Relaxed structures from a DFT study of these cases:
- AlCl3 adsorbed on bare W(110)
- the reaction AlCl3 → AlCl2* + Cl* on bare W(110)

They can include metastable forms and reference structures, such as a clean host or a free molecule. Learned potentials proposed many of the starting structures, and made any amorphous part.

A slab (AlCl3W64), relaxed in r2SCAN+rVV10 with the first 32 atoms held:
68
Lattice="10.9511 0 0 -3.6504 10.3248 0 0 0 25" pbc="T T F"
W 0.913 1.291 6
W 3.65 1.291 6
W 6.388 1.291 6
W 9.126 1.291 6
W 0 3.872 6
W 2.738 3.872 6
W 5.476 3.872 6
W 8.213 3.872 6
W -0.913 6.453 6
W 1.825 6.453 6
W 4.563 6.453 6
W 7.301 6.453 6
W -1.825 9.034 6
W 0.913 9.034 6
W 3.65 9.034 6
W 6.388 9.034 6
W 0 0 8.235
W 2.738 0 8.235
W 5.476 0 8.235
W 8.213 0 8.235
W -0.913 2.581 8.235
W 1.825 2.581 8.235
W 4.563 2.581 8.235
W 7.301 2.581 8.235
W -1.825 5.162 8.235
W 0.913 5.162 8.235
W 3.65 5.162 8.235
W 6.388 5.162 8.235
W -2.738 7.744 8.235
W 0 7.744 8.235
W 2.738 7.744 8.235
W 5.476 7.744 8.235
W 0.907 1.289 10.473
W 3.648 1.289 10.475
W 6.379 1.299 10.488
W 9.123 1.292 10.468
W 0 3.872 10.471
W 2.741 3.859 10.473
W 5.467 3.877 10.487
W 8.202 3.877 10.487
W -0.908 6.45 10.48
W 1.829 6.45 10.476
W 4.576 6.454 10.473
W 7.302 6.456 10.475
W -1.825 9.034 10.481
W 0.917 9.031 10.48
W 3.65 9.034 10.472
W 6.388 9.04 10.473
W 10.943 0.006 12.636
W -0.908 2.582 12.635
W 1.814 2.58 12.624
W 7.328 2.563 12.613
W -1.797 5.169 12.626
W 0.925 5.161 12.642
W 3.66 5.155 12.643
W 0.004 7.74 12.643
W 2.743 7.732 12.643
W -2.729 7.755 12.623
W 5.472 7.755 12.625
W -0.92 10.312 12.624
W 1.828 10.296 12.626
W 4.563 10.321 12.635
W 4.537 2.555 12.738
W 6.405 5.196 12.737
Al 4.722 4.407 15.011
Cl 4.926 2.165 15.244
Cl 6.902 4.965 15.244
Cl 3.652 5.16 16.659

A slab (AlCl3W64), relaxed in r2SCAN+rVV10 with the first 32 atoms held:
68
Lattice="10.9511 0 0 -3.6504 10.3248 0 0 0 25" pbc="T T F"
W 0.913 1.291 6
W 3.65 1.291 6
W 6.388 1.291 6
W 9.126 1.291 6
W 0 3.872 6
W 2.738 3.872 6
W 5.476 3.872 6
W 8.213 3.872 6
W -0.913 6.453 6
W 1.825 6.453 6
W 4.563 6.453 6
W 7.301 6.453 6
W -1.825 9.034 6
W 0.913 9.034 6
W 3.65 9.034 6
W 6.388 9.034 6
W 0 0 8.235
W 2.738 0 8.235
W 5.476 0 8.235
W 8.213 0 8.235
W -0.913 2.581 8.235
W 1.825 2.581 8.235
W 4.563 2.581 8.235
W 7.301 2.581 8.235
W -1.825 5.162 8.235
W 0.913 5.162 8.235
W 3.65 5.162 8.235
W 6.388 5.162 8.235
W -2.738 7.744 8.235
W 0 7.744 8.235
W 2.738 7.744 8.235
W 5.476 7.744 8.235
W 0.926 1.296 10.469
W 3.653 1.285 10.473
W 6.391 1.286 10.471
W 9.129 1.291 10.489
W -0.004 3.873 10.482
W 2.739 3.869 10.475
W 5.467 3.866 10.474
W 8.206 3.875 10.474
W 4.558 6.443 10.485
W -0.914 6.454 10.467
W 1.829 6.455 10.487
W 7.306 6.46 10.467
W -1.823 9.041 10.478
W 0.926 9.03 10.475
W 3.66 9.037 10.485
W 6.394 9.048 10.477
W 1.82 2.563 12.623
W 4.568 2.573 12.631
W 7.306 2.587 12.64
W 10.035 2.586 12.635
W 0.881 5.149 12.624
W 9.112 5.158 12.648
W -2.681 7.694 12.633
W -0.014 7.74 12.635
W -0.926 10.309 12.638
W 1.828 10.303 12.638
W 8.155 0.047 12.672
W 3.656 5.116 12.677
W 6.389 5.168 12.677
W 2.711 7.737 12.686
W 5.52 7.78 12.668
W -3.628 10.32 12.668
Cl 5.838 9.521 14.572
Al 5.198 6.166 14.827
Cl 2.791 6.259 14.862
Cl 5.658 6.331 16.866

A slab (AlCl3W64), relaxed in r2SCAN+rVV10 with the first 32 atoms held:
68
Lattice="10.9511 0 0 -3.6504 10.3248 0 0 0 25" pbc="T T F"
W 0.913 1.291 6
W 3.65 1.291 6
W 6.388 1.291 6
W 9.126 1.291 6
W 0 3.872 6
W 2.738 3.872 6
W 5.476 3.872 6
W 8.213 3.872 6
W -0.913 6.453 6
W 1.825 6.453 6
W 4.563 6.453 6
W 7.301 6.453 6
W -1.825 9.034 6
W 0.913 9.034 6
W 3.65 9.034 6
W 6.388 9.034 6
W 0 0 8.235
W 2.738 0 8.235
W 5.476 0 8.235
W 8.213 0 8.235
W -0.913 2.581 8.235
W 1.825 2.581 8.235
W 4.563 2.581 8.235
W 7.301 2.581 8.235
W -1.825 5.162 8.235
W 0.913 5.162 8.235
W 3.65 5.162 8.235
W 6.388 5.162 8.235
W -2.738 7.744 8.235
W 0 7.744 8.235
W 2.738 7.744 8.235
W 5.476 7.744 8.235
W 0.916 1.288 10.478
W 3.651 1.29 10.471
W 6.393 1.284 10.481
W 9.125 1.293 10.473
W 0.001 3.871 10.483
W 2.741 3.869 10.478
W 5.478 3.871 10.473
W 8.21 3.875 10.473
W -0.917 6.455 10.473
W 1.822 6.453 10.473
W 4.555 6.458 10.482
W 7.296 6.457 10.471
W -1.824 9.032 10.473
W 0.92 9.032 10.481
W 3.662 9.026 10.495
W 6.381 9.04 10.483
W 0.029 0.014 12.619
W 2.745 0.004 12.64
W 5.456 0.013 12.615
W -0.905 2.592 12.624
W 1.83 2.578 12.646
W 4.561 2.573 12.64
W 7.297 2.607 12.626
W 3.647 5.13 12.619
W 6.392 5.144 12.626
W 0.904 5.152 12.624
W 9.121 5.166 12.638
W -2.719 7.746 12.626
W -0.025 7.739 12.627
W 8.233 0.051 12.708
W 2.696 7.709 12.708
W 5.497 7.729 12.685
Al 4.185 8.657 14.837
Cl 8.089 0.396 15.444
Cl 5.916 7.433 15.391
Cl 2.325 7.729 15.445

A slab (AlCl3W64), relaxed in r2SCAN+rVV10 with the first 32 atoms held:
68
Lattice="10.9511 0 0 -3.6504 10.3248 0 0 0 25" pbc="T T F"
W 0.913 1.291 6
W 3.65 1.291 6
W 6.388 1.291 6
W 9.126 1.291 6
W 0 3.872 6
W 2.738 3.872 6
W 5.476 3.872 6
W 8.213 3.872 6
W -0.913 6.453 6
W 1.825 6.453 6
W 4.563 6.453 6
W 7.301 6.453 6
W -1.825 9.034 6
W 0.913 9.034 6
W 3.65 9.034 6
W 6.388 9.034 6
W 0 0 8.235
W 2.738 0 8.235
W 5.476 0 8.235
W 8.213 0 8.235
W -0.913 2.581 8.235
W 1.825 2.581 8.235
W 4.563 2.581 8.235
W 7.301 2.581 8.235
W -1.825 5.162 8.235
W 0.913 5.162 8.235
W 3.65 5.162 8.235
W 6.388 5.162 8.235
W -2.738 7.744 8.235
W 0 7.744 8.235
W 2.738 7.744 8.235
W 5.476 7.744 8.235
W 0.912 1.288 10.477
W 3.64 1.29 10.477
W 6.383 1.291 10.476
W 9.12 1.289 10.473
W 0.004 3.857 10.465
W 2.741 3.872 10.499
W 5.474 3.874 10.496
W 8.21 3.877 10.479
W 4.574 6.448 10.487
W -0.909 6.451 10.476
W 1.836 6.47 10.453
W 7.314 6.456 10.47
W -1.822 9.031 10.478
W 0.91 9.037 10.469
W 3.651 9.036 10.472
W 6.388 9.034 10.482
W 5.477 0.012 12.637
W 7.355 2.548 12.64
W -0.913 2.588 12.622
W 0.913 5.181 12.636
W -0.003 7.738 12.643
W 2.732 7.741 12.628
W 5.471 7.749 12.634
W 8.203 7.729 12.639
W -0.907 10.302 12.624
W 4.557 10.322 12.641
W 7.3 10.303 12.625
W 1.807 2.548 12.734
W 4.603 2.553 12.651
W 3.61 5.206 12.687
W 6.424 5.17 12.679
W 9.124 5.16 12.655
Cl 4.951 4.251 14.566
Al 1.659 4.568 14.995
Cl 2.027 2.368 15.307
Cl 1.812 5.463 16.886

A slab (AlCl3W64), relaxed in r2SCAN+rVV10 with the first 32 atoms held:
68
Lattice="10.9511 0 0 -3.6504 10.3248 0 0 0 25" pbc="T T F"
W 0.913 1.291 6
W 3.65 1.291 6
W 6.388 1.291 6
W 9.126 1.291 6
W 0 3.872 6
W 2.738 3.872 6
W 5.476 3.872 6
W 8.213 3.872 6
W -0.913 6.453 6
W 1.825 6.453 6
W 4.563 6.453 6
W 7.301 6.453 6
W -1.825 9.034 6
W 0.913 9.034 6
W 3.65 9.034 6
W 6.388 9.034 6
W 0 0 8.235
W 2.738 0 8.235
W 5.476 0 8.235
W 8.213 0 8.235
W -0.913 2.581 8.235
W 1.825 2.581 8.235
W 4.563 2.581 8.235
W 7.301 2.581 8.235
W -1.825 5.162 8.235
W 0.913 5.162 8.235
W 3.65 5.162 8.235
W 6.388 5.162 8.235
W -2.738 7.744 8.235
W 0 7.744 8.235
W 2.738 7.744 8.235
W 5.476 7.744 8.235
W 0.912 1.29 10.482
W 3.651 1.282 10.478
W 6.388 1.287 10.471
W 9.122 1.297 10.471
W -0.002 3.875 10.48
W 2.738 3.865 10.481
W 5.46 3.857 10.458
W 8.216 3.874 10.47
W 4.55 6.447 10.491
W -0.923 6.462 10.478
W 1.832 6.452 10.495
W 7.313 6.467 10.463
W -1.818 9.033 10.485
W 0.925 9.026 10.481
W 3.649 9.032 10.477
W 6.39 9.036 10.477
W 0.012 0.048 12.613
W 2.749 0 12.639
W 8.213 0.038 12.631
W 1.832 2.586 12.643
W 4.562 2.587 12.634
W 7.307 2.573 12.646
W 10.031 2.586 12.645
W 0.88 5.148 12.617
W 6.378 5.102 12.597
W -0.014 7.73 12.639
W 5.499 7.826 12.621
W 1.835 10.313 12.641
W 3.672 5.148 12.72
W 9.089 5.15 12.659
W -2.726 7.716 12.7
W 2.72 7.758 12.707
Cl 3.27 6.521 14.92
Cl 6.73 7.99 14.922
Al 5.648 5.833 14.956
Cl 5.784 5.24 16.964

A slab (AlCl3W64), relaxed in r2SCAN+rVV10 with the first 32 atoms held:
68
Lattice="10.9511 0 0 -3.6504 10.3248 0 0 0 25" pbc="T T F"
W 0.913 1.291 6
W 3.65 1.291 6
W 6.388 1.291 6
W 9.126 1.291 6
W 0 3.872 6
W 2.738 3.872 6
W 5.476 3.872 6
W 8.213 3.872 6
W -0.913 6.453 6
W 1.825 6.453 6
W 4.563 6.453 6
W 7.301 6.453 6
W -1.825 9.034 6
W 0.913 9.034 6
W 3.65 9.034 6
W 6.388 9.034 6
W 0 0 8.235
W 2.738 0 8.235
W 5.476 0 8.235
W 8.213 0 8.235
W -0.913 2.581 8.235
W 1.825 2.581 8.235
W 4.563 2.581 8.235
W 7.301 2.581 8.235
W -1.825 5.162 8.235
W 0.913 5.162 8.235
W 3.65 5.162 8.235
W 6.388 5.162 8.235
W -2.738 7.744 8.235
W 0 7.744 8.235
W 2.738 7.744 8.235
W 5.476 7.744 8.235
W 6.377 9.008 10.441
W 0.915 1.308 10.48
W 3.643 1.29 10.489
W 6.391 1.29 10.473
W 9.128 1.288 10.473
W 0.008 3.865 10.486
W 2.74 3.882 10.47
W 5.48 3.872 10.474
W 8.228 3.863 10.486
W 4.559 6.447 10.479
W 7.304 6.447 10.475
W -0.915 6.456 10.479
W 1.821 6.458 10.479
W -1.826 9.031 10.48
W 0.901 9.042 10.487
W 3.645 9.035 10.478
W 5.482 0.011 12.644
W 4.599 2.597 12.615
W 7.299 2.575 12.629
W -1.822 5.184 12.626
W 0.926 5.173 12.623
W 3.657 5.174 12.63
W 6.398 5.169 12.641
W 5.486 7.744 12.623
W 0 7.768 12.645
W 2.736 7.751 12.644
W 4.548 10.322 12.643
W 7.256 10.278 12.58
W 2.758 0.005 12.713
W 1.828 2.612 12.668
W -2.736 7.75 12.654
W -0.911 2.575 12.766
Cl 2.323 1.457 14.916
Al -0.004 0.824 15.025
Cl -0.99 2.843 15.312
Cl 7.143 10.152 16.871

A slab (AlCl3W64), relaxed in r2SCAN+rVV10 with the first 32 atoms held:
68
Lattice="10.9511 0 0 -3.6504 10.3248 0 0 0 25" pbc="T T F"
W 0.913 1.291 6
W 3.65 1.291 6
W 6.388 1.291 6
W 9.126 1.291 6
W 0 3.872 6
W 2.738 3.872 6
W 5.476 3.872 6
W 8.213 3.872 6
W -0.913 6.453 6
W 1.825 6.453 6
W 4.563 6.453 6
W 7.301 6.453 6
W -1.825 9.034 6
W 0.913 9.034 6
W 3.65 9.034 6
W 6.388 9.034 6
W 0 0 8.235
W 2.738 0 8.235
W 5.476 0 8.235
W 8.213 0 8.235
W -0.913 2.581 8.235
W 1.825 2.581 8.235
W 4.563 2.581 8.235
W 7.301 2.581 8.235
W -1.825 5.162 8.235
W 0.913 5.162 8.235
W 3.65 5.162 8.235
W 6.388 5.162 8.235
W -2.738 7.744 8.235
W 0 7.744 8.235
W 2.738 7.744 8.235
W 5.476 7.744 8.235
W 3.638 1.276 10.449
W 0.907 1.29 10.48
W 6.389 1.277 10.466
W 9.119 1.307 10.47
W 0 3.872 10.478
W 2.731 3.866 10.474
W 5.48 3.89 10.477
W 8.207 3.886 10.477
W 1.829 6.441 10.478
W 4.559 6.45 10.502
W -0.908 6.454 10.475
W 7.303 6.454 10.473
W -1.828 9.027 10.471
W 0.917 9.025 10.481
W 3.648 9.035 10.489
W 6.381 9.042 10.485
W 0.019 0.013 12.633
W 2.732 0.005 12.629
W 5.443 0.036 12.649
W 4.505 2.527 12.597
W 10.029 2.578 12.634
W 0.927 5.172 12.636
W 9.122 5.166 12.635
W -2.733 7.757 12.629
W 0.015 7.753 12.638
W 5.544 7.75 12.631
W 8.195 0.059 12.675
W 1.81 2.592 12.653
W 7.292 2.582 12.665
W 3.634 5.152 12.704
W 6.412 5.161 12.709
W 2.712 7.764 12.678
Cl 4.227 8.662 14.546
Al 5.759 3.16 14.824
Cl 5.008 5.383 14.934
Cl 6.055 2.622 16.831
